Relaxed structures from a DFT study of Fe on Ga's site at the Ga core of the 90° Shockley partial in GaAs (F-43m)

They can include metastable forms and reference structures, such as a clean host or a free molecule. Learned potentials proposed many of the starting structures, and made any amorphous part.

The defect in the dipole's cell (As288FeGa287, charge +1, net moment 4 μB), relaxed in r2SCAN:
576
Lattice="19.6274 -19.6999 0.0151 21.968 19.6999 -0.0305 0 0 16.0337" pbc="T T T"
Ga 22.72 -15.989 0.011
As 15.68 -13.53 0.009
As 22.621 -13.535 0.007
Ga 18.001 -12.708 0.011
As 10.983 -10.248 0.021
As 17.97 -10.249 0.008
Ga 20.29 -9.433 0.006
As 20.326 -6.974 0.006
As 27.203 -6.992 0.001
Ga 22.643 -6.152 0.003
Ga 29.506 -6.203 0.02
Ga 8.622 -6.083 0.014
Ga 15.705 -6.141 0
As 22.764 -3.692 0.001
As 29.562 -3.745 0.013
As 8.536 -3.601 0.014
Ga 3.81 -2.866 0.013
Ga 18.189 -2.869 0.001
Ga 25.084 -2.863 -0.006
As 18.526 -0.424 0
Ga 1.106 0.421 0.016
As 35.445 2.827 0.002
As 21.142 2.873 -0.004
As 14.347 2.988 -0.006
Ga 16.637 3.744 -0.001
Ga 23.475 3.712 -0.007
Ga 37.756 3.713 -0.014
As 30.603 6.108 0.03
As 16.706 6.179 0.006
As 23.586 6.167 -0.003
Ga 19.002 6.988 -0.002
Ga 25.917 6.983 0.001
Ga 32.94 6.961 -0.001
As 12.134 9.406 -0.01
As 19.023 9.435 0.002
As 25.956 9.447 -0.002
Ga 14.43 10.201 0.027
Ga 21.321 10.263 -0.007
Ga 28.284 10.274 0.009
As 21.282 12.719 -0.011
As 28.265 12.748 -0.007
Ga 16.688 13.461 -0.01
Ga 23.585 13.543 -0.013
As 23.473 16 -0.023
Ga 18.849 16.798 -0.022
As 3.454 -0.414 0.071
Ga 7.894 0.457 0.063
Ga 30.587 3.621 0.084
As 14.405 12.641 0.068
Ga 31.873 -3.018 0.215
Ga 13.881 0.604 0.234
As 32.43 -0.627 0.724
Ga 11.613 0.571 1.334
As 34.724 -0.618 1.74
As 12.245 -3.567 1.83
As 28.79 -0.476 1.948
Ga 24.326 0.428 1.932
As 10.948 2.907 1.905
As 16.982 -16.815 2.009
Ga 19.286 -15.982 2.014
As 19.17 -13.531 2.011
As 26.042 -13.498 1.992
Ga 14.472 -12.742 2.015
Ga 21.474 -12.711 2.01
As 14.468 -10.26 2.008
As 21.44 -10.257 2.007
As 28.307 -10.259 1.991
Ga 30.616 -9.51 2.003
Ga 9.819 -9.384 2.027
Ga 16.803 -9.433 2.014
Ga 23.741 -9.431 2.008
As 30.607 -7.083 2.009
As 16.843 -6.965 2.018
As 23.77 -6.98 2.006
As 9.837 -6.888 2.015
Ga 19.179 -6.153 2.012
Ga 26.075 -6.175 2.002
Ga 12.189 -6.049 1.953
As 5.023 -3.666 2.026
As 19.307 -3.692 2.016
As 26.167 -3.718 1.998
Ga 35.106 -3.037 2.007
Ga 21.644 -2.858 2.002
Ga 28.47 -2.933 2.013
Ga 14.677 -2.831 1.988
As 21.969 -0.409 1.983
Ga 17.48 0.419 2.021
Ga 39.274 0.433 1.968
As 4.233 2.876 2
As 17.713 2.871 2.004
As 24.637 2.874 1.986
Ga 34.155 3.576 2.007
Ga 20.02 3.701 2.002
Ga 27.01 3.672 1.996
Ga 6.482 3.766 1.972
Ga 13.2 3.799 1.977
As 27.09 6.142 2
As 34.102 6.076 1.994
As 13.262 6.221 2.004
As 20.128 6.155 2.002
Ga 29.438 6.947 2.039
Ga 8.702 7.01 1.95
Ga 15.569 6.974 2.011
Ga 22.437 6.989 2.001
As 15.578 9.411 2.026
As 22.474 9.447 2
As 29.466 9.437 2.013
Ga 17.869 10.235 2.008
Ga 24.79 10.273 2
As 17.832 12.684 2.006
As 24.766 12.735 1.994
Ga 20.117 13.521 1.995
Ga 27.085 13.572 2
As 20.005 15.976 1.982
Ga 22.284 16.816 1.979
As 21.962 19.273 1.981
Ga 32.891 -6.305 2.115
Ga 7.343 -2.79 2.058
As 15.179 -0.407 2.055
Ga 4.643 0.431 2.061
As 31.708 2.773 2.136
As 32.855 -3.874 2.239
As 7.035 -0.336 2.198
Ga 31.034 0.397 2.453
As 11.772 -0.379 3.663
Ga 11.196 -2.777 3.906
As 38.077 -0.43 3.911
Ga 27.645 0.406 3.902
Ga 35.693 0.416 3.877
Ga 9.852 3.805 3.935
As 9.845 6.233 3.947
As 20.437 -16.822 4.017
Ga 22.726 -15.989 4.022
As 15.676 -13.541 4.014
As 22.616 -13.541 4.015
Ga 17.999 -12.717 4.014
Ga 24.906 -12.716 4.011
As 10.982 -10.259 4.024
As 17.972 -10.259 4.013
As 24.865 -10.272 4.01
Ga 27.161 -9.479 4
Ga 13.307 -9.392 4.006
Ga 20.291 -9.44 4.012
As 20.329 -6.982 4.01
As 27.16 -7.046 4.006
As 13.33 -6.903 3.989
Ga 29.468 -6.336 4.012
Ga 22.642 -6.153 4.008
Ga 15.686 -6.114 4.022
Ga 8.675 -6.004 4.024
As 29.46 -3.92 4.001
As 36.237 -3.77 4.03
As 22.76 -3.698 4.003
As 15.786 -3.647 4.033
As 8.699 -3.495 4.025
Ga 3.784 -2.877 4.02
Ga 18.165 -2.851 4.018
Ga 25.075 -2.876 3.999
As 3.447 -0.423 4.015
As 25.345 -0.422 3.973
Ga 1.126 0.424 3.992
Ga 20.864 0.423 4.016
As 28.149 2.829 4.024
As 14.287 2.872 3.964
As 21.152 2.873 4.002
As 35.416 2.858 3.994
As 7.569 2.998 3.993
Ga 16.583 3.687 4.004
Ga 23.486 3.704 3.994
Ga 37.754 3.701 3.976
As 16.681 6.139 4.013
As 23.596 6.165 4
Ga 32.941 6.947 4.006
Ga 12.136 7.014 4.006
Ga 18.982 6.962 4.006
Ga 25.926 6.989 4.001
As 12.129 9.44 4.01
As 19.012 9.413 4.007
As 25.971 9.459 4
Ga 14.439 10.191 4.038
Ga 21.31 10.251 4.004
Ga 28.302 10.301 4.009
As 21.274 12.706 3.999
As 28.308 12.786 3.998
Ga 16.689 13.479 4.018
Ga 23.576 13.532 3.995
As 23.456 15.987 3.986
Ga 18.851 16.817 3.979
As 18.509 -0.406 4.065
Ga 14.064 0.405 4.057
Ga 30.57 3.613 4.131
As 30.597 6.1 4.071
As 14.423 12.62 4.078
Ga 31.669 -3.045 4.242
Ga 8.065 0.612 4.28
As 31.153 -0.64 4.77
Ga 10.312 0.6 5.332
As 28.85 -0.623 5.762
As 34.779 -0.481 5.926
Ga 39.249 0.421 5.925
As 10.941 2.921 5.911
As 16.959 -16.824 6.015
Ga 19.27 -15.994 6.019
As 19.16 -13.54 6.021
As 26.042 -13.501 6.027
Ga 14.509 -12.702 6.019
Ga 21.467 -12.721 6.021
As 21.431 -10.266 6.019
As 28.309 -10.261 6.005
As 14.486 -10.235 6.007
Ga 30.611 -9.486 6.031
Ga 9.818 -9.395 6.029
Ga 16.818 -9.425 6.015
Ga 23.732 -9.442 6.012
As 30.605 -7.056 6.039
As 16.858 -6.965 6.011
As 23.756 -6.993 6.014
As 9.829 -6.903 6.026
Ga 19.19 -6.152 6.013
Ga 26.061 -6.205 6.013
Ga 12.177 -6.06 6.01
As 26.128 -3.758 6.012
As 5.001 -3.7 6.013
As 19.318 -3.696 6.01
As 12.231 -3.572 6.007
Ga 28.426 -3.028 5.986
Ga 21.653 -2.863 6.01
Ga 35.079 -2.945 6.017
Ga 7.309 -2.818 6.01
As 21.979 -0.416 6.014
Ga 4.473 0.422 6.049
Ga 24.3 0.439 5.995
As 4.231 2.881 6.012
As 17.696 2.864 6.012
As 24.618 2.883 6.007
Ga 13.231 3.716 5.976
Ga 20.014 3.689 6.005
Ga 26.975 3.699 6
Ga 34.234 3.691 6.036
Ga 6.493 3.761 6.021
As 20.123 6.147 6.009
As 13.257 6.163 5.994
As 27.077 6.16 6.013
As 34.154 6.154 6.01
Ga 8.706 7.002 5.968
Ga 15.555 6.959 6.019
Ga 22.435 6.976 6.004
Ga 29.421 6.973 6.048
As 15.575 9.4 6.039
As 22.47 9.435 6.006
As 29.457 9.45 6.021
Ga 17.87 10.22 6.012
Ga 24.785 10.256 6.004
As 17.84 12.666 6.009
As 24.753 12.716 5.998
Ga 20.118 13.528 6.001
Ga 27.068 13.544 5.996
As 20.006 15.986 5.988
Ga 22.287 16.825 5.988
As 21.976 19.285 5.962
Ga 32.9 -6.293 6.092
Ga 14.643 -2.791 6.056
As 6.755 -0.405 6.089
Ga 17.329 0.42 6.071
As 32.867 -3.859 6.172
As 14.937 -0.34 6.198
As 31.908 2.824 6.15
Ga 32.552 0.442 6.459
As 10.193 -0.394 7.642
Ga 10.817 -2.784 7.913
As 25.503 -0.421 7.937
Ga 27.897 0.418 7.897
Ga 35.931 0.391 7.881
Ga 9.87 3.772 7.929
As 20.43 -16.824 8.025
Ga 22.719 -15.992 8.026
As 15.68 -13.531 8.027
As 22.622 -13.537 8.024
Ga 18.001 -12.709 8.028
Ga 24.903 -12.677 8.018
As 10.981 -10.252 8.037
As 17.971 -10.25 8.025
As 24.879 -10.235 8.018
Ga 13.315 -9.418 8.015
Ga 20.29 -9.433 8.023
Ga 27.184 -9.441 8.009
As 20.327 -6.974 8.023
As 27.203 -6.993 8.019
As 13.357 -6.945 7.993
Ga 22.643 -6.151 8.02
Ga 29.506 -6.203 8.036
Ga 8.598 -6.122 8.032
Ga 15.706 -6.143 8.018
As 36.228 -3.796 8.004
As 8.505 -3.663 8.03
As 15.832 -3.686 8.014
As 22.765 -3.691 8.018
As 29.562 -3.745 8.03
Ga 3.81 -2.868 8.028
Ga 18.192 -2.87 8.018
Ga 25.084 -2.863 8.011
As 18.531 -0.425 8.018
As 38.229 -0.437 7.964
Ga 1.105 0.419 8.033
Ga 20.853 0.424 8.002
As 35.445 2.827 8.019
As 7.626 2.882 7.998
As 21.141 2.872 8.013
As 28.184 2.857 7.982
As 14.358 2.997 8.01
Ga 23.473 3.709 8.01
Ga 37.756 3.712 8.004
Ga 16.643 3.751 8.016
As 30.602 6.106 8.046
As 9.841 6.203 7.966
As 16.711 6.185 8.023
As 23.582 6.163 8.014
Ga 12.139 6.979 7.995
Ga 19.005 6.991 8.015
Ga 25.912 6.976 8.018
Ga 32.938 6.959 8.015
As 12.134 9.409 8.005
As 19.024 9.437 8.019
As 25.948 9.437 8.014
Ga 14.431 10.204 8.043
Ga 21.321 10.264 8.01
Ga 28.274 10.26 8.026
As 21.282 12.719 8.006
As 28.248 12.725 8.009
Ga 16.689 13.463 8.007
Ga 23.584 13.542 8.003
As 23.473 15.998 7.993
Ga 18.849 16.798 7.995
As 3.449 -0.417 8.086
Ga 7.904 0.406 8.069
Ga 30.586 3.62 8.101
As 14.405 12.642 8.085
Ga 31.873 -3.017 8.232
Ga 13.899 0.614 8.279
As 32.43 -0.627 8.741
Ga 11.643 0.61 9.311
As 34.724 -0.618 9.757
As 12.24 -3.571 9.87
Ga 24.327 0.427 9.949
As 10.972 2.926 9.913
As 16.981 -16.816 10.027
Ga 19.285 -15.983 10.03
As 19.17 -13.532 10.028
As 26.044 -13.506 10.007
Ga 14.471 -12.744 10.032
Ga 21.474 -12.711 10.025
As 14.468 -10.262 10.026
As 21.44 -10.258 10.024
As 28.308 -10.264 10.01
Ga 30.616 -9.511 10.02
Ga 9.818 -9.39 10.046
Ga 16.803 -9.435 10.031
Ga 23.741 -9.431 10.024
As 30.606 -7.084 10.026
As 16.844 -6.967 10.034
As 23.77 -6.98 10.023
As 9.83 -6.898 10.032
Ga 19.18 -6.153 10.028
Ga 26.075 -6.175 10.019
Ga 12.18 -6.055 9.961
As 5.023 -3.673 10.04
As 19.309 -3.693 10.032
As 26.166 -3.718 10.016
Ga 35.106 -3.037 10.024
Ga 21.645 -2.858 10.018
Ga 28.47 -2.934 10.03
Ga 14.683 -2.817 9.997
As 28.789 -0.476 9.965
As 21.971 -0.409 10.001
Ga 17.497 0.416 10.047
Ga 39.275 0.432 9.987
As 4.235 2.874 10.014
As 17.717 2.87 10.021
As 24.636 2.874 10.004
Ga 34.154 3.575 10.024
Ga 20.021 3.701 10.02
Ga 27.009 3.671 10.014
Ga 6.488 3.756 9.974
Ga 13.214 3.819 9.988
As 27.088 6.14 10.016
As 34.101 6.076 10.011
As 13.27 6.236 10.02
As 20.128 6.155 10.02
Ga 8.704 7.004 9.968
Ga 15.576 6.984 10.027
Ga 22.436 6.988 10.019
As 15.582 9.418 10.043
As 22.473 9.445 10.017
As 29.464 9.432 10.03
Ga 17.872 10.24 10.025
Ga 24.787 10.27 10.017
As 17.833 12.687 10.023
As 24.761 12.731 10.011
Ga 20.118 13.523 10.012
Ga 27.079 13.565 10.016
As 20.005 15.977 9.999
Ga 22.285 16.816 9.995
As 21.965 19.273 10
Ga 32.891 -6.305 10.132
Ga 7.345 -2.805 10.076
As 15.202 -0.404 10.079
Ga 4.638 0.428 10.074
Ga 29.436 6.945 10.056
As 7.021 -0.351 10.204
As 31.707 2.772 10.154
As 32.854 -3.873 10.256
Ga 31.033 0.397 10.47
As 11.747 -0.364 11.658
Ga 11.193 -2.763 11.938
As 38.077 -0.43 11.928
Ga 27.645 0.406 11.92
Ga 35.692 0.416 11.894
Ga 9.863 3.788 11.946
As 20.438 -16.823 12.033
Ga 22.726 -15.989 12.032
As 15.676 -13.541 12.031
As 22.616 -13.541 12.03
Ga 17.999 -12.717 12.03
Ga 24.906 -12.717 12.023
As 10.982 -10.259 12.043
As 17.972 -10.259 12.03
As 24.865 -10.273 12.025
Ga 27.161 -9.48 12.017
Ga 13.306 -9.388 12.022
Ga 20.291 -9.44 12.028
As 20.329 -6.983 12.028
As 27.16 -7.047 12.024
As 13.328 -6.899 11.999
Ga 29.468 -6.336 12.029
Ga 22.642 -6.153 12.025
Ga 15.686 -6.114 12.035
Ga 8.674 -6.006 12.042
As 29.46 -3.921 12.018
As 36.237 -3.77 12.047
As 22.76 -3.698 12.021
As 15.787 -3.648 12.041
As 8.698 -3.497 12.046
Ga 3.785 -2.879 12.031
Ga 18.166 -2.851 12.033
Ga 25.075 -2.876 12.016
As 3.452 -0.423 12.034
As 25.345 -0.422 11.99
Ga 1.129 0.425 12.013
Ga 20.872 0.423 12.037
As 28.149 2.829 12.041
As 14.289 2.874 11.975
As 21.154 2.873 12.02
As 35.416 2.858 12.011
As 7.572 2.994 12.004
Ga 16.585 3.688 12.018
Ga 23.487 3.705 12.012
Ga 37.754 3.701 11.994
As 16.682 6.14 12.029
As 9.848 6.221 11.966
As 23.596 6.166 12.017
Ga 32.941 6.947 12.025
Ga 12.137 7.013 12.021
Ga 18.983 6.963 12.023
Ga 25.927 6.989 12.018
As 12.129 9.44 12.028
As 19.013 9.414 12.024
As 25.971 9.459 12.017
Ga 21.311 10.251 12.021
Ga 28.302 10.301 12.025
As 21.274 12.707 12.016
As 28.308 12.786 12.014
Ga 16.689 13.479 12.035
Ga 23.576 13.532 12.012
As 23.456 15.987 12.002
Ga 18.851 16.817 11.996
As 18.521 -0.407 12.088
Ga 14.051 0.407 12.061
Ga 30.569 3.613 12.149
As 30.597 6.1 12.089
Ga 14.439 10.191 12.055
As 14.423 12.62 12.095
Ga 31.669 -3.045 12.26
Ga 8.027 0.603 12.281
As 31.153 -0.64 12.787
Ga 10.287 0.596 13.332
As 28.85 -0.623 13.779
As 34.778 -0.481 13.942
Ga 39.249 0.421 13.943
As 10.946 2.905 13.937
As 16.959 -16.824 14.032
Ga 19.271 -15.993 14.036
As 19.16 -13.539 14.038
As 26.041 -13.498 14.041
Ga 14.508 -12.7 14.035
Ga 21.467 -12.72 14.036
As 21.431 -10.266 14.035
As 28.31 -10.263 14.021
As 14.486 -10.232 14.023
Ga 30.611 -9.487 14.049
Ga 9.82 -9.389 14.047
Ga 16.818 -9.423 14.032
Ga 23.732 -9.442 14.028
As 16.856 -6.964 14.027
As 23.756 -6.993 14.031
As 9.836 -6.894 14.043
Ga 19.189 -6.152 14.03
Ga 26.061 -6.205 14.029
Ga 12.182 -6.043 14.02
As 26.127 -3.758 14.029
As 4.996 -3.696 14.03
As 19.316 -3.696 14.027
As 12.229 -3.551 14.045
Ga 28.426 -3.028 14.003
Ga 21.652 -2.863 14.027
Ga 35.079 -2.946 14.034
Ga 7.308 -2.823 14.029
As 21.983 -0.416 14.035
Ga 24.303 0.44 14.015
As 4.229 2.885 14.027
As 17.695 2.865 14.028
As 24.62 2.884 14.025
Ga 13.234 3.714 13.987
Ga 20.014 3.69 14.022
Ga 26.977 3.701 14.018
Ga 6.491 3.767 14.028
As 20.123 6.148 14.026
As 13.255 6.161 14.01
As 27.079 6.162 14.03
As 34.155 6.155 14.027
Ga 8.708 6.999 13.983
Ga 15.555 6.957 14.035
Ga 22.436 6.978 14.021
As 22.472 9.436 14.023
As 29.46 9.454 14.038
Ga 17.869 10.219 14.028
Ga 24.787 10.259 14.021
As 17.84 12.665 14.026
As 24.756 12.719 14.016
Ga 20.118 13.528 14.018
Ga 27.073 13.548 14.013
As 20.006 15.986 14.004
Ga 22.288 16.825 14.005
As 21.976 19.285 13.98
As 30.604 -7.057 14.057
Ga 32.9 -6.294 14.11
Ga 14.643 -2.8 14.063
As 6.765 -0.408 14.119
Ga 4.472 0.431 14.069
Ga 17.328 0.422 14.084
Ga 34.235 3.692 14.054
Ga 29.422 6.976 14.065
As 15.574 9.398 14.056
As 32.867 -3.859 14.189
As 14.931 -0.346 14.201
As 31.909 2.824 14.167
Ga 32.551 0.442 14.475
As 10.161 -0.461 15.664
Fe 10.851 -2.766 15.941
Ga 27.898 0.419 15.914
Ga 35.931 0.391 15.897
Ga 9.876 3.771 15.949
As 20.431 -16.823 16.042
Ga 24.902 -12.676 16.034
As 24.878 -10.234 16.034
Ga 13.316 -9.412 16.031
Ga 27.183 -9.439 16.024
As 13.356 -6.937 16.008
As 36.228 -3.797 16.02
As 15.829 -3.685 16.03
As 25.505 -0.421 15.955
As 38.227 -0.437 15.98
Ga 20.851 0.425 16.018
As 7.618 2.911 16.017
As 28.186 2.858 15.999
As 9.84 6.203 15.984
Ga 12.139 6.976 16.013
